Relaxed structures: amorphous Si34Hf29Al22La15 oxynitride with 46% N

A learned potential made each cell by melting and quenching, and DFT then relaxed it at 0 K.

A cell of the glass, with its volume free (Al9Hf12La6N27O32Si13), relaxed in r2SCAN+rVV10:
99
Lattice="10.8279 0 0 0 10.8279 0 0 0 10.8279" pbc="T T T"
N 9.526 10.153 0.154
O 1.814 0.928 0.3
N 5.181 10.131 0.277
Hf 7.719 6.497 0.421
N 9.794 2.54 0.745
O 6.192 7.743 0.873
N 6.594 1.681 1.033
N 5.987 5.261 1.044
O 9.327 5.537 1.176
O 0.939 4.304 1.326
Al 10.444 6.877 1.54
Si 5.885 9.2 1.511
Al 3.095 8.439 1.695
Si 9.048 9.709 1.71
O 3.087 6.59 1.837
La 7.558 3.601 1.928
N 8.937 7.963 1.949
Si 10.799 3.116 1.954
La 3.378 1.698 2.111
N 7.308 10 2.121
Si 6.63 0.728 2.428
Al 1.898 5.365 2.442
Hf 5.123 6.481 2.403
N 4.701 8.621 2.631
O 2.415 9.767 2.597
O 0.879 2.044 2.778
N 10.087 10.366 2.929
O 9.724 3.723 3.079
N 0.638 6.564 3.056
O 5.255 3.348 3.324
N 5.212 0.521 3.351
O 7.693 1.483 3.475
N 2.547 3.989 3.477
Si 8.232 7.669 3.504
O 6.719 7.078 3.574
Hf 1.064 10.099 4.046
O 8.961 6.34 4.106
Si 4.046 4.021 4.23
O 4.552 5.611 4.231
Hf 4.129 9.892 4.249
Si 10.555 6.19 4.392
Hf 8.957 0.165 4.524
N 2.437 0.771 4.589
O 8.458 8.861 4.615
Hf 1.401 2.634 4.693
Si 9.422 3.572 4.71
O 9.958 2.035 4.971
O 7.878 3.838 5.048
O 2.405 8.868 5.13
La 6.174 2.122 5.291
N 10.663 4.646 5.25
N 3.881 3.042 5.632
N 10.48 10.122 5.691
O 10.667 7.177 5.784
O 4.972 8.58 5.798
La 5.939 6.446 5.912
O 4.83 0.154 6.23
Al 9.451 8.587 6.273
N 7.682 0.423 6.435
Hf 3.233 1.325 6.666
N 1.183 2.006 6.692
Al 10.739 5.628 6.832
N 7.722 8.061 6.972
Hf 3.065 8.605 7.004
O 3.633 6.501 7.052
Hf 6.364 9.707 7.122
Hf 0.203 0.291 7.332
O 2.112 10.372 7.481
N 1.323 4.926 7.732
Al 1.63 3.201 7.951
Si 7.933 1.002 8.105
O 6.659 5.936 8.117
Si 2.456 6.075 8.091
N 9.58 6.128 8.096
Si 8.023 6.88 8.217
O 10.015 9.132 8.182
O 3.281 2.635 8.301
N 1.628 7.605 8.345
O 4.599 8.978 8.443
N 9.574 1.134 8.628
O 6.794 2.182 8.565
N 7.144 10.491 8.943
Al 10.467 7.57 9.051
O 3.82 0.354 9.309
O 1.05 2.567 9.48
Al 8.64 9.528 9.513
La 5.547 4.443 9.711
O 3.027 5.978 9.671
N 8.378 7.69 9.706
Al 2.781 1.778 9.868
Si 4.078 9.635 9.906
La 10.194 4.454 10.017
Si 2.043 7.367 10.064
Hf 5.802 1.056 10.167
O 7.832 4.706 10.165
Hf 10.627 1.042 10.578
O 4.205 2.474 10.735
N 0.485 7.06 10.698
N 2.956 8.63 10.694

A cell of the glass, with its volume free (Al9Hf11La6N27O32Si14), relaxed in r2SCAN+rVV10:
99
Lattice="10.8384 0 0 0 10.8384 0 0 0 10.8384" pbc="T T T"
O 7.99 0.11 0.053
N 8.009 2.833 0.139
N 5.703 1.696 0.245
N 9.764 8.347 0.313
Si 9.46 3.612 0.415
N 0.979 0.07 0.557
N 2.573 2.577 0.714
Si 7.311 1.389 0.778
N 4.809 4.401 0.937
N 10.585 2.465 0.984
O 9.147 4.991 1.329
Al 2.54 10.31 1.337
O 2.014 5.126 1.469
Si 10.791 0.853 1.647
Si 6.772 7.699 1.604
N 5.17 8.309 1.706
Si 9.542 8.91 1.892
O 2.136 8.733 2.08
O 9.631 10.623 2.13
O 6.699 6.129 2.192
La 4.72 2.281 2.338
O 7.207 1.287 2.419
Hf 1.243 3.451 2.395
O 3.395 0.263 2.619
La 4.125 6.033 2.635
N 8.033 8.402 2.601
Al 8.101 5.299 2.696
O 0.656 1.341 3.061
N 10.557 8.317 3.178
Si 1.321 8.646 3.507
N 2.687 2.898 3.687
O 10.63 3.976 3.764
O 7.933 3.971 3.934
La 4.6 9.275 3.904
O 5.074 4.074 4.102
O 9.044 6.03 4.107
Al 9.076 7.804 4.121
La 8.435 0.476 4.34
Hf 2.32 0.999 4.319
O 5.089 7.062 4.424
O 2.361 7.67 4.371
O 1.563 9.998 4.369
Si 9.427 4.484 4.674
O 2.52 5.301 4.829
O 4.407 0.856 4.86
Al 3.499 3.866 4.991
Al 6.506 3.751 5.107
N 6.475 10.123 5.325
N 6.873 2.033 5.666
Si 2.185 6.645 5.697
N 8.828 8.562 5.749
Si 5.733 0.794 5.857
Al 5.213 6.462 6.036
O 9.347 4.116 6.214
O 0.671 6.92 6.224
O 1.9 1.278 6.359
Si 7.318 8.979 6.361
O 9.433 0.724 6.616
N 6.14 4.894 6.564
N 3.795 3.358 6.694
O 3.35 9.726 6.793
N 3.443 6.678 6.891
N 6.153 7.783 6.871
O 5.232 0.506 7.406
Hf 10.152 7.995 7.391
Si 2.248 10.777 7.367
Al 2.479 2.574 7.611
Si 5.081 3.981 7.602
N 0.831 9.917 7.625
La 8.362 2.675 7.724
Hf 5.026 9.235 7.785
O 7.22 9.812 7.801
Si 10.322 0.129 7.858
N 8.385 7.454 8.476
N 5.848 2.776 8.593
Si 3.65 6.439 8.582
N 2.761 0.988 8.712
O 9.613 9.722 8.678
O 10.45 1.447 8.823
Hf 6.541 6.644 8.801
N 1.725 3.616 8.939
N 4.692 5.087 8.915
N 10.837 6.82 8.981
Al 0.789 5.186 9.111
N 4.56 7.748 9.218
Hf 4.85 1.079 9.346
O 7.57 5.109 9.617
O 2.364 6.175 9.611
Hf 7.909 9.36 9.726
O 5.691 10.016 9.705
O 10.158 4.477 9.997
Hf 1.295 1.825 10.147
La 1.103 8.677 10.147
Hf 9.171 6.523 10.184
Hf 6.201 3.784 10.39
Hf 3.075 4.373 10.747
N 7.076 7.65 10.72
Al 4.825 8.774 10.777
O 3.346 9.74 10.754

A cell of the glass, with its volume free (Al9Hf12La6N27O32Si13), relaxed in r2SCAN+rVV10:
99
Lattice="10.7505 0 0 0 10.7505 0 0 0 10.7505" pbc="T T T"
O 6.5 1.241 0.075
Si 9.871 6.78 0.127
Al 9.985 2.261 0.202
N 7.645 9.644 0.249
O 3.763 1.082 0.448
Al 9.488 9.828 0.45
N 1.155 1.824 0.64
O 10.578 3.945 0.568
Hf 1.84 4.038 1.059
O 3.647 5.467 1.217
La 3.324 8.611 1.26
Si 2.553 1.321 1.501
O 6.17 6.125 1.489
Si 7.158 1.707 1.557
N 8.889 2.088 1.717
N 6.068 2.938 1.812
N 10.063 6.507 1.786
O 5.244 9.46 1.766
Si 6.813 9.697 1.78
O 9.987 10.125 2.107
O 2.92 2.756 2.248
Hf 9.68 3.968 2.539
Si 4.766 5.78 2.451
O 2.53 0.119 2.552
N 7.134 0.387 2.609
Hf 8.196 6.818 2.788
O 7.462 8.631 2.804
Al 8.936 0.517 2.926
N 7.908 4.793 3.003
N 0.944 4.728 3.062
Si 6.524 3.827 3.189
Si 0.331 6.354 3.15
N 4.275 7.168 3.242
O 1.589 7.471 3.222
N 5.075 4.583 3.602
La 0.955 9.891 3.916
N 9.874 6.756 4.323
Si 2.973 7.328 4.276
La 4.162 2.567 4.432
O 6.917 2.778 4.454
N 9.625 3.554 4.57
O 7.247 6.792 4.607
N 9.363 0.61 4.694
La 5.882 8.692 4.801
N 3.111 8.842 4.937
Al 8.528 2.228 5.197
Hf 8.46 5.328 5.306
O 2.523 6.015 5.271
Hf 0.718 4.005 5.484
O 10.451 9.039 5.692
O 1.716 0.358 5.838
O 2.498 2.974 5.849
Si 9.294 10.18 5.933
O 4.676 0.37 6.085
O 7.874 9.487 6.162
Al 3.114 10.069 6.244
Al 10.526 7.327 6.28
O 10.291 5.473 6.358
O 7.873 2.139 6.842
O 10.688 2.691 6.77
O 5.087 3.356 6.89
Al 0.739 1.172 7.048
Si 2.457 5.991 6.956
O 5.72 7.992 6.986
N 7.681 5.456 7.213
O 1.429 7.25 7.162
O 9.91 0.233 7.327
Hf 5.92 1.421 7.287
O 1.608 4.661 7.435
N 3.885 5.86 7.796
Hf 5.863 5.025 7.934
O 9.833 7.693 7.877
N 2.909 9.381 7.924
Hf 3.043 3.122 8.035
Al 8.729 1.321 8.222
La 7.708 8.14 8.314
N 7.263 0.268 8.501
Hf 4.406 8.016 8.483
N 1.7 1.455 8.629
La 9.701 4.758 8.562
N 4.596 1.811 8.801
Hf 1.225 8.199 9.115
Hf 3.508 0.074 9.29
O 9.257 2.576 9.35
N 5.582 6.617 9.617
N 5.168 9.659 9.616
N 6.306 4.223 9.878
O 0.309 6.21 9.9
N 2.819 7.353 9.949
N 3.121 3.935 10.01
Al 3.743 5.751 9.991
Si 6.598 10.543 9.954
Si 1.023 0.686 10.062
O 10.108 0.443 10.196
N 1.78 9.965 10.337
N 8.306 6.299 10.444
O 10.209 8.391 10.533
Si 6.683 5.79 10.62
Hf 4.999 2.847 10.661

A cell of the glass, with its volume free (Al9Hf12La6N29O33Si15), relaxed in r2SCAN+rVV10:
104
Lattice="10.9243 0 0 0 10.9243 0 0 0 10.9243" pbc="T T T"
Hf 4.009 5.972 0.019
O 1.205 0.639 0.216
O 6.477 9.445 0.205
Al 1.93 3.245 0.29
N 2.282 5.072 0.494
N 7.797 6.52 0.624
N 9.781 2.401 0.684
Si 7.167 4.919 0.653
Hf 4.969 1.729 0.805
O 5.547 4.736 0.815
O 1.774 9.099 0.842
O 4.007 10.916 0.843
Si 0.865 5.997 0.883
Si 9.014 1.005 1.046
O 4.289 7.644 1.103
N 10.356 5.076 1.264
O 8.798 9.094 1.351
Si 0.954 0.781 1.875
N 1.453 2.442 1.963
Al 8.892 6.001 2.007
Hf 3.396 9.21 2.068
N 10.209 0.319 2.151
O 7.777 0.932 2.171
O 7.772 4.521 2.161
O 1.049 6.717 2.345
O 4.471 2.489 2.523
Hf 10.573 3.389 2.582
La 10.764 8.774 2.605
La 6.974 8.754 2.89
N 1.792 10.721 3.023
O 3.401 5.019 3.244
Si 8.97 0.833 3.405
N 8.875 7.147 3.366
La 5.639 4.291 3.453
O 4.743 9.735 3.52
Hf 2.675 3.087 3.612
O 2.658 8.092 3.597
N 9.455 2.352 3.888
N 0.953 4.122 4.08
Hf 1.941 6.119 4.113
N 8.402 10.489 4.392
Si 1.587 0.092 4.71
O 5.499 7.544 4.654
O 10.87 0.252 5.027
O 4.121 3.547 5.141
O 6.619 5.383 5.231
Hf 3.871 8.706 5.184
N 2.261 1.593 5.257
O 0.354 6.548 5.342
Hf 9.239 6.714 5.284
O 10.373 8.715 5.276
O 6.98 2.74 5.452
Si 9.626 10.152 5.571
O 8.971 4.653 5.655
La 10.736 2.628 5.805
N 2.03 9.782 5.846
Si 6.324 6.913 5.926
Si 7.448 4.173 6.02
N 2.712 7.09 6.048
Al 0.983 8.052 6.236
La 6.87 0.488 6.341
Al 3.237 2.739 6.337
N 7.755 7.679 6.257
O 4.668 9.942 6.716
N 9.118 10.489 7.108
N 5.221 6.556 7.188
Hf 2.827 0.109 7.37
O 4.123 1.805 7.583
N 2.443 3.818 7.621
O 10.433 3.905 7.669
N 7.114 4.411 7.657
Hf 3.194 6.025 7.715
O 1.143 1.176 8.04
N 0.166 8.001 7.98
Si 5.944 5.45 8.289
Al 9.706 9.276 8.343
Si 0.946 4.03 8.427
Al 8.685 4.043 8.507
O 1.139 5.671 8.501
O 6.647 0.189 8.609
N 8.776 2.157 8.728
Al 3.821 3.117 8.841
Si 10.83 6.654 9.022
La 5.396 8.972 9.02
N 4.578 4.783 9.075
N 9.359 5.783 9.181
N 3.054 10.135 9.171
O 6.599 6.537 9.362
O 3.265 7.273 9.373
Si 7.581 1.207 9.511
Hf 10.597 1.256 9.478
N 8.474 8.486 9.535
O 10.877 10.105 9.473
Hf 1.487 8.801 9.843
N 0.569 3.319 9.924
Si 8.159 6.849 9.906
O 7.986 4.107 10.424
N 8.602 0.192 10.524
Al 2.834 0.464 10.48
O 6.494 1.912 10.524
N 3.408 2.286 10.452
N 0.445 7.113 10.585
Al 9.827 3.986 10.781
Si 8.086 9.48 10.867

A cell of the glass, with its volume free (Al9Hf11La6N27O32Si14), relaxed in r2SCAN+rVV10:
99
Lattice="10.9496 0 0 0 10.9496 0 0 0 10.9496" pbc="T T T"
O 0.509 4.712 0.04
Si 2.952 10.399 0.021
Hf 5.433 2.131 0.099
Si 10.214 5.764 0.126
N 4.947 6.956 0.085
Hf 2.625 4.34 0.33
N 1.918 9.145 0.537
O 10.038 10.056 0.574
O 7.622 8.323 1.084
N 6.802 5.226 1.157
Al 7.321 10.019 1.232
N 3.697 0.341 1.276
N 0.882 1.469 1.37
O 8.607 1.653 1.373
O 2.331 6.273 1.478
N 9.616 5.575 1.659
O 5.656 2.442 2.05
La 9.605 8.077 2.082
Hf 10.267 0.414 2.205
Si 8.038 5.272 2.204
O 2.513 3.536 2.287
La 5.784 7.432 2.395
N 6.011 10.004 2.508
Si 4.364 10.356 2.634
Hf 2.571 1.584 2.692
O 8.389 10.32 2.775
Al 8.247 2.293 3.027
La 0.107 3.898 3.038
N 3.63 8.881 3.077
O 8.246 4.031 3.286
O 7.807 6.539 3.301
Hf 2.535 7.278 3.397
O 9.921 1.967 3.524
O 4.148 6.036 3.546
O 10.787 9.999 3.528
Si 5.506 2.027 3.619
N 4.34 0.738 3.741
O 0.554 7.664 3.687
Si 7.043 10.641 3.749
N 7.039 1.371 4
O 1.837 1.188 4.456
N 4.951 3.177 4.725
Si 10.902 8.835 4.67
Hf 3.533 4.713 4.912
O 10.562 5.332 4.957
N 1.636 3.744 5.21
O 9.465 8.315 5.25
O 6.779 9.937 5.188
La 8.427 5.806 5.404
N 2.213 6.379 5.521
O 0.914 9.347 5.83
Si 0.977 5.2 5.856
Al 1.49 2.059 5.955
La 4.403 0.448 6.101
Al 5.542 3.582 6.412
O 7.069 7.146 6.719
N 4.364 4.997 6.809
N 0.358 0.983 6.928
O 6.962 4.546 6.913
La 8.032 9.249 6.997
O 5.848 2.035 7.081
Si 0.927 10.34 7.128
O 2.825 1.935 7.326
Al 5.762 6.098 7.388
O 2.639 10.19 7.356
N 0.896 5.163 7.564
O 8.392 0.583 7.839
N 9.458 3.354 7.8
Hf 2.685 6.27 7.778
Al 9.88 1.522 7.945
N 4.581 7.519 8.13
O 5.938 10.661 8.142
O 10.801 9.688 8.209
Al 6.84 1.284 8.26
Al 3.389 8.978 8.43
Hf 7.879 4.211 8.753
Si 2.746 1.678 8.964
Hf 0.071 3.995 8.958
N 1.955 7.973 8.958
N 6.357 5.771 9.263
O 6.684 8.622 9.444
O 4.268 1.539 9.513
Si 5.643 7.347 9.504
N 7.159 2.52 9.7
O 2.746 5.635 9.747
Si 5.871 10.061 9.685
N 1.788 2.843 9.839
O 9.394 5.198 9.758
N 1.882 0.331 9.854
N 10.195 1.668 9.868
N 4.216 9.641 10.004
Hf 0.408 9.113 10.089
Al 8.45 1.413 10.579
Si 0.791 1.533 10.603
N 6.85 0.098 10.712
O 10.588 7.334 10.805
Hf 2.901 7.436 10.831
N 4.608 3.997 10.911
Si 5.684 5.319 10.895

A cell of the glass, with its volume free (Al9Hf12La6N27O32Si13), relaxed in r2SCAN+rVV10:
99
Lattice="10.8223 0 0 0 10.8223 0 0 0 10.8223" pbc="T T T"
N 5.026 2.152 0.029
O 9.983 4.429 0.001
N 6.89 8.343 0.07
Si 1.869 7.659 0.368
O 4.311 4.707 0.589
O 1.509 4.563 1.024
O 7.266 5.439 1.107
N 3.321 7.164 1.176
O 3.197 10.465 1.245
O 9.16 7.594 1.418
N 0.574 1.803 1.548
N 7.299 2.618 1.545
N 6.188 10.366 1.614
O 9.075 0.501 1.748
Al 3.053 5.232 1.716
Hf 5.138 3.072 1.796
O 1.104 7.919 1.862
Al 7.401 0.843 2.333
Al 1.255 3.295 2.322
Al 7.712 4.245 2.407
Si 10.457 0.846 2.543
La 6.924 7.748 2.529
Al 10.204 8.398 2.636
Si 2.604 7.644 2.716
N 3.109 3.559 2.814
Hf 4.469 10.408 2.785
O 0.236 10.105 2.942
O 9.174 4.906 3.024
N 5.082 1.506 3.185
O 2.677 6.112 3.306
O 8.642 9.005 3.372
N 6.356 4.049 3.742
O 0.746 4.316 3.779
O 10.745 7.037 3.811
N 2.996 8.866 3.755
O 2.621 0.664 3.9
Al 3.504 2.095 3.888
O 10.236 1.594 4.014
Si 10.317 5.387 4.018
Al 1.636 10.114 4.134
N 7.555 1.044 4.215
O 5.843 9.401 4.237
Al 6.068 2.287 4.632
O 7.102 6.604 4.58
Hf 3.04 4.66 4.827
Si 6.166 5.307 4.904
Si 8.951 1.569 5.038
Hf 7.862 9.764 5.037
N 4.16 2.92 5.36
N 4.562 5.918 5.382
O 10.004 5.5 5.596
O 8.78 2.983 5.833
Hf 0.422 7.771 5.797
O 9.285 8.406 5.812
N 0.908 9.777 5.762
La 4.347 8.881 6.133
N 9.223 0.344 6.212
O 1.848 4.762 6.405
N 6.481 4.922 6.589
O 2.493 7.441 6.587
N 6.332 1.719 6.808
O 6.912 9.518 6.809
Si 0.015 10.751 6.832
Al 4.483 1.919 6.864
La 8.274 6.789 6.995
O 3.557 0.309 7.058
La 10.783 3.565 7.069
Si 5.068 5.845 7.07
N 0.871 1.267 7.539
Hf 7.464 3.404 7.521
O 5.667 7.308 7.548
N 0.127 6.976 7.613
Hf 7.557 0.304 7.803
Hf 2.011 6.036 7.958
Si 2.5 1.156 8.093
N 3.46 2.55 8.241
O 8.94 4.678 8.177
O 10.377 9.91 8.194
N 4.032 5.501 8.395
O 8.596 1.95 8.741
O 1.161 4.249 9.079
Hf 10.758 8.166 9.199
N 6.591 3.924 9.375
O 2.382 0.549 9.639
Hf 4.461 3.677 9.567
N 8.877 7.065 9.566
N 7.018 0.096 9.742
La 5.023 7.149 10.033
N 4.596 9.483 10.037
La 10.63 0.727 10.219
Hf 8.308 5.178 10.151
N 1.111 6.533 10.176
N 1.794 8.985 10.172
Hf 6.98 2.061 10.406
Si 0.664 4.92 10.475
Si 3.086 10.106 10.48
O 9.615 9.408 10.554
Si 8.555 8.181 10.819
Si 6.116 9.901 10.764
